Relaxed crystal structures

Tl2CrBr4 (P4/mmm), relaxed in r2SCAN+U+rVV10:
{"group": "P4/mmm", "cell": {"a": 7.571, "c": 4.144}, "sites": [["Tl", "2e", 0, 0.5, 0.5], ["Cr", "1a", 0, 0, 0], ["Br", "4j", 0.2343, 0.2343, 0]]}

CsCrBr3 (C2/c), relaxed in r2SCAN+U+rVV10:
{"group": "C2/c", "cell": {"a": 7.596, "b": 12.888, "c": 6.447, "beta": 91.98}, "sites": [["Cs", "4e", 0, 0.3364, 0.25], ["Cr", "4a", 0, 0, 0], ["Br", "4e", 0, 0.8427, 0.25], ["Br", "8f", 0.2474, 0.0851, 0.2185]]}

CrBr2 (I41/a), relaxed in r2SCAN+U+rVV10:
{"group": "I4_1/a", "origin": 2, "cell": {"a": 7.822, "c": 10.548}, "sites": [["Cr", "8c", 0, 0, 0], ["Br", "16f", 0.2463, 0.2817, 0.0088]]}

CrBr2 (Pnnm), relaxed in r2SCAN+U+rVV10:
{"group": "Pnnm", "cell": {"a": 6.986, "b": 6.248, "c": 3.681}, "sites": [["Cr", "2a", 0, 0, 0], ["Br", "4g", 0.3588, 0.2687, 0]]}

MnCrBr4 (Fdd2), relaxed in r2SCAN+U+rVV10:
{"group": "Fdd2", "cell": {"a": 13.524, "b": 12.4, "c": 7.581}, "sites": [["Cr", "8a", 0, 0, 0], ["Mn", "8a", 0, 0, 0.5011], ["Br", "16b", 0.1766, 0.1335, 0.0083], ["Br", "16b", 0.1736, 0.1316, 0.4949]]}

Co2CrBr6 (Pnnm), relaxed in r2SCAN+U+rVV10:
{"group": "Pnnm", "cell": {"a": 6.558, "b": 6.072, "c": 11.199}, "sites": [["Cr", "2a", 0, 0, 0], ["Co", "4e", 0, 0, 0.3349], ["Br", "4g", 0.3509, 0.2716, 0], ["Br", "8h", 0.3447, 0.2681, 0.3326]]}
